Relaxed structures: Fd-3m ZnGa2O4(100) on F-43m SiC(100)

1 cell of ZnGa2O4(100) on 4 of SiC(100), with [011] along [01-1]; the film is strained by +4.5% and +4.5% in the plane and −5.3% along its normal. The learned potential PET-MAD placed the film on the substrate, for up to three pairs of terminations. DFT then relaxed up to 6 Å on each side of the interface, with the rest of the substrate held and the rest of the film rigid, and the same atoms of each slab alone.

The interface (36 C, 18 Ga, 36 O, 36 Si and 9 Zn atoms), relaxed in r2SCAN+rVV10:
135
Lattice="0 6.1523 0 -6.1523 0 0 0 0 51.2" pbc="T T F"
C -4.616 0.035 6.696
C -1.54 3.111 6.696
Si -5.89 0.003 7.855
Si -3.343 0.005 7.853
Si -2.813 3.08 7.855
Si -0.267 3.081 7.853
C -3.073 1.54 8.904
C -0.004 1.541 8.904
C -6.149 4.617 8.904
C -3.08 4.617 8.904
Si -1.538 1.529 10.005
Si -4.614 1.551 10.002
Si -4.614 4.606 10.005
Si -1.538 4.627 10.002
C -4.616 0.002 11.077
C -1.538 0.002 11.082
C -4.614 3.078 11.082
C -1.54 3.078 11.077
Si -3.078 0 12.173
Si 0 0 12.174
Si -3.076 3.077 12.174
Si -0.002 3.076 12.173
C -3.076 1.538 13.253
C 0 1.538 13.253
C -3.076 4.614 13.253
C 0 4.614 13.253
Si -4.614 1.538 14.34
Si -1.538 1.538 14.34
Si -4.614 4.614 14.34
Si -1.538 4.614 14.34
C -4.614 0 15.428
C -1.538 0 15.428
C -4.614 3.076 15.428
C -1.538 3.076 15.428
Si -3.076 0 16.515
Si 0 0 16.515
Si -3.076 3.076 16.515
Si 0 3.076 16.515
C -3.076 1.538 17.603
C 0 1.538 17.603
C -3.076 4.614 17.603
C 0 4.614 17.603
Si -4.614 1.538 18.691
Si -1.538 1.538 18.691
Si -4.614 4.614 18.691
Si -1.538 4.614 18.691
C -4.614 0 19.778
C -1.538 0 19.778
C -4.614 3.076 19.778
C -1.538 3.076 19.778
Si -6.152 3.078 20.866
Si -3.076 3.078 20.869
Si -6.152 6.15 20.866
Si -3.076 6.15 20.869
C -6.151 1.538 21.941
C -3.075 1.538 21.959
C -6.151 4.614 21.959
C -3.076 4.614 21.955
Si -4.623 1.537 23.038
Si -1.525 1.537 23.034
Si -1.538 4.613 23.046
Si -4.612 4.613 23.051
C -4.62 0.005 24.135
C -1.527 0.003 24.131
C -4.62 3.069 24.135
C -1.527 3.072 24.131
Si -3.066 0.026 25.203
Si -0.004 0.097 25.235
Si -3.066 3.047 25.203
Si -0.004 2.976 25.235
O -3.082 1.536 26.094
O -6.141 4.612 26.128
C -3.049 4.612 26.173
C -0.003 1.537 26.291
Ga -4.557 4.612 27.297
Zn -1.693 4.611 27.576
Ga -0.166 1.535 28.2
O -4.654 0.026 28.439
Ga -3.245 1.535 28.381
O -4.654 3.045 28.439
O -1.681 0.187 28.517
O -1.682 2.884 28.517
Zn -4.683 4.611 29.83
O -0.253 1.535 30.303
Ga -1.617 0.046 30.439
O -3.011 1.535 30.374
Ga -1.617 3.024 30.438
O -2.92 4.611 30.524
O -0.304 4.611 30.503
Zn -4.727 1.535 31.385
O -1.617 3.257 32.388
Ga -3.155 4.611 32.424
Ga -0.078 4.611 32.424
O -1.617 5.966 32.39
O -4.693 3.255 32.459
O -4.692 5.967 32.457
Zn -1.617 1.535 33.408
O -6.049 1.535 34.429
O -3.337 1.535 34.429
Ga -4.692 3.073 34.395
O -6.047 4.611 34.36
O -3.338 4.611 34.36
Ga -4.693 6.15 34.393
Zn -1.617 4.612 35.379
O -4.693 0.18 36.329
O -4.693 2.889 36.33
O -1.617 0.179 36.4
Ga -3.154 1.535 36.365
Ga -0.079 1.535 36.364
O -1.616 2.891 36.398
Zn -4.693 4.612 37.348
O -2.971 1.535 38.3
O -0.262 1.535 38.3
Ga -1.617 3.074 38.334
Ga -1.616 6.149 38.335
O -2.973 4.611 38.369
O -0.261 4.611 38.37
Zn -4.692 1.602 39.317
O -4.729 5.958 40.199
O -1.611 3.27 40.277
Ga -3.178 4.599 40.297
Ga -0.079 4.587 40.306
O -1.59 5.952 40.265
O -4.702 3.291 40.412
Zn -1.48 1.543 41.257
Ga -4.716 0.13 42.056
O -3.272 1.46 42.176
O -3.386 4.776 42.208
O -5.938 1.56 42.274
O -6.069 4.719 42.312
Ga -4.723 3.107 42.449
Zn -1.656 5.217 43.109
Ga -3 1.576 44.085
O -4.079 2.952 44.217
O -2.032 0.214 44.534

The strained slab of Fd-3m ZnGa2O4(100) alone (18 Ga, 36 O and 9 Zn atoms), relaxed in r2SCAN+rVV10:
63
Lattice="0 6.1523 0 -6.1523 0 0 0 0 32" pbc="T T F"
O -5.934 4.958 6.869
O -3.281 0.967 7.163
Ga -4.622 5.999 7.292
Zn -0.955 4.636 8.286
Ga -3.105 1.583 8.931
O -4.661 2.777 9.118
O -1.494 2.905 9.074
O -4.754 0.113 9.198
O -1.433 0.215 9.164
Ga -6.086 1.55 9.328
Zn -4.669 4.478 10.121
O -2.92 1.539 10.961
Ga -1.615 0.011 11.079
Ga -1.62 3.068 11.079
O -2.942 4.601 11.1
O -0.261 4.584 11.112
O -0.257 1.561 11.181
Zn -4.611 1.532 12.059
O -1.601 3.253 13.009
Ga -3.14 4.607 13.045
Ga -0.062 4.607 13.045
O -1.601 5.962 13.011
O -4.678 3.251 13.08
O -4.677 5.963 13.078
Zn -1.601 1.531 14.029
O -6.033 1.531 15.05
Ga -4.677 3.069 15.016
O -6.032 4.607 14.981
O -3.323 4.607 14.981
Ga -4.677 6.146 15.014
O -3.322 1.531 15.05
Zn -1.601 4.608 15.999
O -4.677 0.176 16.95
O -1.601 0.175 17.021
Ga -3.139 1.531 16.986
Ga -0.064 1.531 16.985
O -4.678 2.885 16.951
O -1.601 2.887 17.019
Zn -4.678 4.607 17.969
O -2.955 1.531 18.921
O -0.247 1.531 18.921
Ga -1.601 3.07 18.955
O -2.957 4.607 18.99
O -0.245 4.607 18.991
Ga -1.601 6.145 18.956
Zn -4.677 1.598 19.938
O -4.714 5.954 20.819
O -1.596 3.266 20.898
Ga -3.162 4.595 20.918
Ga -0.064 4.583 20.927
O -1.575 5.949 20.886
O -4.687 3.287 21.033
Zn -1.465 1.539 21.878
Ga -4.701 0.126 22.677
O -3.257 1.456 22.797
O -3.371 4.772 22.828
O -5.922 1.556 22.895
O -6.054 4.715 22.933
Ga -4.708 3.103 23.07
Zn -1.641 5.213 23.73
Ga -2.985 1.572 24.706
O -4.064 2.948 24.838
O -2.017 0.21 25.155

The interface (36 C, 18 Ga, 36 O, 36 Si and 9 Zn atoms), relaxed in r2SCAN+rVV10:
135
Lattice="0 6.1523 0 -6.1523 0 0 0 0 53.76" pbc="T T F"
Si -4.624 1.548 7.407
Si -1.548 4.625 7.407
C -4.614 0.67 9.046
C -4.614 2.413 9.05
C -1.538 3.746 9.046
C -1.538 5.489 9.05
Si -3.078 0.002 9.987
Si 0 0.004 9.987
Si -3.076 3.081 9.987
Si -0.002 3.078 9.987
C -2.994 1.541 11.091
C -0.082 1.541 11.092
C -6.071 4.617 11.091
C -3.158 4.617 11.092
Si -4.615 1.541 12.153
Si -1.538 1.54 12.224
Si -4.615 4.616 12.224
Si -1.539 4.617 12.153
C -4.615 0.017 13.273
C -4.615 3.063 13.273
C -1.538 3.093 13.273
C -1.538 6.139 13.273
Si -3.076 0 14.359
Si 0 0 14.359
Si -3.076 3.076 14.359
Si 0 3.076 14.359
C -3.076 1.538 15.446
C 0 1.538 15.446
C -3.076 4.614 15.446
C 0 4.614 15.446
Si -4.614 1.538 16.534
Si -1.538 1.538 16.534
Si -4.614 4.614 16.534
Si -1.538 4.614 16.534
C -4.614 0 17.622
C -1.538 0 17.622
C -4.614 3.076 17.622
C -1.538 3.076 17.622
Si -3.076 0 18.709
Si 0 0 18.709
Si -3.076 3.076 18.709
Si 0 3.076 18.709
C -3.076 1.538 19.797
C 0 1.538 19.797
C -3.076 4.614 19.797
C 0 4.614 19.797
Si -4.614 1.538 20.884
Si -1.538 1.538 20.884
Si -4.614 4.614 20.884
Si -1.538 4.614 20.884
C -1.535 -0.001 21.977
C -4.635 3.077 21.968
C -1.518 3.077 21.966
C -4.617 6.15 21.98
Si -3.075 3.078 23.003
Si -0.002 3.077 23.103
Si -0.002 6.149 23.08
Si -3.074 6.15 23.062
C -3.076 1.589 24.086
C -3.072 4.562 24.099
C -0.004 1.505 24.208
C -0.005 4.644 24.219
Si -1.597 1.544 25.244
Si -4.561 1.566 25.239
Si -4.561 4.598 25.252
Si -1.593 4.581 25.271
C -4.098 0.009 26.182
C -2.082 6.149 26.201
C -4.658 3.083 26.348
C -1.485 3.037 26.364
Ga -3.069 3.026 27.473
Si -6.145 3.073 27.451
Si -3.1 0.043 27.671
O -0.093 4.468 28.328
O -3.211 1.396 28.609
O -3.131 4.795 28.556
Zn -5.384 1.389 29.073
Ga -0.163 4.446 30.138
Ga -3.484 4.517 30.349
O -5.061 5.987 30.357
O -4.865 3.221 30.469
O -1.82 3.634 30.517
Zn -1.9 2.065 31.564
Ga -4.995 0.055 32.282
O -0.117 4.691 32.306
O -3.58 4.778 32.27
O -3.597 1.625 32.364
O -0.181 1.621 32.357
Ga -4.979 3.175 32.362
Zn -1.843 4.721 33.269
O -4.959 0.256 34.256
O -1.883 0.255 34.327
Ga -3.42 1.61 34.292
Ga -0.345 1.61 34.292
O -4.959 2.965 34.257
O -1.882 2.966 34.325
Zn -4.959 4.687 35.276
O -3.237 1.61 36.227
O -0.528 1.611 36.227
Ga -1.882 0.072 36.263
Ga -1.883 3.15 36.261
O -3.238 4.687 36.297
O -0.527 4.687 36.297
Zn -4.959 1.611 37.246
O -1.882 3.332 38.196
Ga -3.421 4.686 38.232
Ga -0.344 4.686 38.232
O -1.883 6.041 38.198
O -4.959 3.331 38.267
O -4.958 6.042 38.266
Zn -1.883 1.611 39.216
Ga -4.959 0.073 40.201
O -3.603 1.61 40.237
O -0.162 1.611 40.237
Ga -4.958 3.148 40.203
O -3.604 4.687 40.168
O -0.161 4.686 40.168
Zn -1.882 4.753 41.185
O -4.953 0.269 42.144
O -4.932 2.952 42.133
O -1.919 2.957 42.066
Ga -3.421 1.587 42.173
Ga -0.367 1.599 42.164
O -1.892 0.29 42.28
Zn -4.822 4.695 43.124
Ga -1.906 3.282 43.923
O -0.462 4.611 44.043
O -0.576 1.775 44.075
O -3.127 4.712 44.142
O -3.259 1.719 44.18
Ga -1.913 0.107 44.316
Zn -4.998 2.217 44.977
Ga -0.19 4.728 45.953
O -1.269 6.103 46.085
O -5.374 3.366 46.401
